Relaxed point defects in LiIrAl2 (Fm-3m)

Each is one defect in a periodic cell, named by the atoms that it adds and removes. Nearby atoms may have rearranged, and its site needn't be the most stable one. Unless it was free, the lattice is the bulk crystal's, which may come from another functional.

One interstitial H atom (Al8HIr4Li4), relaxed in r2SCAN with the lattice free:
17
Lattice="0 -0.0181 -5.9654 6.192 0 0 0 -5.9654 -0.0182" pbc="T T T"
Ir 0.016 -0.025 -5.96
Li 3.112 -5.878 -5.866
Ir 3.112 -3.021 -5.947
Al 1.502 -4.48 -4.468
Al 4.722 -4.48 -4.468
Al 1.572 -1.5 -4.479
Al 4.651 -1.5 -4.479
Ir 3.112 -5.959 -3.009
Ir 0.016 -2.992 -2.98
Li 3.112 -3.03 -3.018
Li 0.016 -0.05 -2.929
H 0.016 -1.817 -1.804
Al 1.572 -4.491 -1.488
Al 4.651 -4.491 -1.488
Al 1.742 -1.442 -1.43
Al 4.481 -1.442 -1.43
Li 0.016 -2.941 -0.038
